Relaxed surfaces of Ta2TiMo (F-43m)

Miller indices refer to the conventional cell with roughly a = 6.5 Å. A slab's termination, or an adsorbate's site, needn't be the most stable one. Unless it was free, the lattice is the bulk crystal's, which may come from another functional.

A (110) slab (7 Mo, 14 Ta and 7 Ti atoms), relaxed in r2SCAN:
28
Lattice="4.5775 0 0 0 6.4735 0 0 0 28.6324" pbc="T T F"
Ta 2.289 1.625 7.447
Ti 0 3.247 7.521
Ta 0 0.029 7.58
Mo 2.289 4.894 7.674
Ti 2.289 0.024 9.742
Mo 0 1.612 9.728
Ta 2.289 3.211 9.749
Ta 0 4.865 9.724
Ta 2.289 1.609 12.049
Ti 0 3.216 12.008
Mo 2.289 4.842 12.041
Ta 0 6.464 12.03
Mo 0 1.605 14.316
Ta 2.289 3.231 14.316
Ta 0 4.835 14.316
Ti 2.289 6.441 14.316
Ta 2.289 1.609 16.583
Ti 0 3.216 16.624
Mo 2.289 4.842 16.592
Ta 0 6.464 16.602
Ti 2.289 0.024 18.891
Mo 0 1.612 18.905
Ta 2.289 3.211 18.883
Ta 0 4.865 18.908
Mo 2.289 4.894 20.958
Ta 0 0.029 21.053
Ti 0 3.247 21.111
Ta 2.289 1.625 21.185

A (111) slab (4 Mo, 8 Ta and 4 Ti atoms), relaxed in r2SCAN with the first 6 atoms held:
16
Lattice="4.5775 0 0 -2.2887 3.9642 0 0 0 28.9155" pbc="T T F"
Ta 0 0 12.122
Ta 0 2.643 13.056
Mo 2.289 1.321 13.991
Ti 0 0 14.925
Ta 0 2.643 15.859
Ta 2.289 1.321 16.794
Ti 0 2.643 7.693
Ta 2.289 1.321 8.447
Ta 0 0 9.308
Mo 0 2.643 10.287
Ti 2.289 1.321 11.184
Mo 0 0 17.706
Ti 0 2.643 18.598
Ta 2.289 1.321 19.696
Ta 0 0 20.387
Mo 0 2.643 21.057

A (331) slab (7 Mo, 14 Ta and 7 Ti atoms), relaxed in r2SCAN with the first 10 atoms held:
28
Lattice="4.5775 0 0 2.2887 9.9763 0 0 0 24.9246" pbc="T T F"
Ta 2.289 8.926 10.792
Ta 4.577 7.351 11.163
Mo 2.289 5.776 11.534
Ti 4.577 4.201 11.905
Ta 2.289 2.625 12.277
Ta 4.577 1.05 12.648
Mo 4.577 9.451 13.019
Ti 2.289 7.876 13.39
Ta 4.577 6.301 13.762
Ta 2.289 4.726 14.133
Ti 4.577 3.103 7.737
Ta 2.288 1.464 7.886
Ta 4.577 0.064 8.333
Mo 4.577 8.461 8.762
Ti 2.288 6.829 8.973
Ta 4.578 5.382 9.266
Ta 2.289 3.715 9.631
Mo 4.578 2.115 10.096
Ti 2.289 0.557 10.469
Mo 4.577 3.171 14.47
Ti 2.288 1.588 14.806
Ta 2.289 9.943 15.42
Ta 4.578 8.343 15.551
Mo 2.288 6.831 15.807
Ti 4.577 5.283 16.295
Ta 2.289 3.7 16.722
Ta 4.578 2.255 16.935
Mo 2.289 0.714 17.061

A (100) slab (5 Mo, 10 Ta and 5 Ti atoms), relaxed in r2SCAN with the first 8 atoms held:
20
Lattice="4.5775 0 0 0 4.5775 0 0 0 29.4654" pbc="T T F"
Ti 0 0 12.305
Ta 2.289 2.289 12.305
Ta 2.289 0 13.923
Mo 0 2.289 13.923
Ta 0 0 15.542
Ti 2.289 2.289 15.542
Mo 2.289 0 17.16
Ta 0 2.289 17.16
Ta 2.289 0 7.515
Mo 0 2.289 7.725
Ti 2.289 2.289 9.03
Ta 0 0 9.058
Mo 2.289 0 10.644
Ta 0 2.289 10.638
Ti 0 0 18.826
Ta 2.289 2.289 18.797
Mo 0 2.289 20.433
Ta 2.289 0 20.452
Ta 0 0 21.834
Ti 2.289 2.289 21.877

A (210) slab (16 Mo, 32 Ta and 16 Ti atoms), relaxed in r2SCAN:
64
Lattice="6.4735 0 0 0 14.4752 0 0 0 26.4801" pbc="T T F"
Ta 4.908 2.379 7.694
Mo 1.548 2.188 7.9
Ti 3.281 0.086 8.254
Ta 6.37 0.062 8.33
Ti 0.048 7.255 8.314
Ta 3.22 7.186 8.385
Ta 1.603 5.014 8.761
Mo 4.889 5.136 8.929
Ta 4.818 12.338 8.876
Mo 1.587 12.42 9.042
Ti 3.196 10.222 9.58
Ta 0.022 10.276 9.63
Ti 0 2.927 9.741
Ta 3.258 2.928 9.717
Mo 1.628 7.945 10.264
Ta 4.87 7.999 10.262
Ta 1.607 0.713 10.352
Mo 4.848 0.719 10.382
Ta 0.014 5.822 11.015
Ti 3.246 5.824 11.009
Ta 3.245 13.013 11.094
Ti 6.447 13.001 11.088
Mo 1.631 3.658 11.834
Ta 1.619 10.866 11.773
Mo 4.865 10.88 11.767
Ta 4.867 3.672 11.858
Ti 3.267 1.431 12.54
Ti 0.005 8.711 12.49
Ta 3.254 8.708 12.478
Ta 6.457 1.432 12.554
Ta 1.613 6.545 13.215
Mo 4.87 6.533 13.218
Mo 1.633 13.732 13.262
Ta 4.849 13.721 13.265
Ti 0.031 4.359 13.94
Ta 3.221 4.358 13.926
Ta 0.017 11.557 14.002
Ti 3.242 11.554 13.99
Ta 1.631 2.118 14.622
Mo 4.868 2.132 14.647
Mo 1.628 9.385 14.713
Ta 4.855 9.399 14.707
Ta 0.008 7.253 15.386
Ti 3.21 7.264 15.392
Ti 0.009 14.441 15.471
Ta 3.251 14.443 15.465
Mo 1.611 5.071 16.098
Ta 4.843 5.077 16.128
Ta 1.633 12.267 16.218
Mo 4.865 12.32 16.216
Ti 3.237 2.863 16.74
Ta 0.021 2.862 16.763
Ta 3.259 9.989 16.85
Ti 6.432 10.043 16.9
Mo 4.824 7.845 17.439
Mo 1.653 0.654 17.551
Ta 1.582 7.928 17.604
Ta 4.839 0.776 17.719
Ta 6.457 13.079 18.096
Ti 0.044 5.704 18.226
Ta 3.133 5.728 18.151
Ti 3.284 13.011 18.167
Mo 4.785 3.603 18.581
Ta 1.672 3.411 18.786
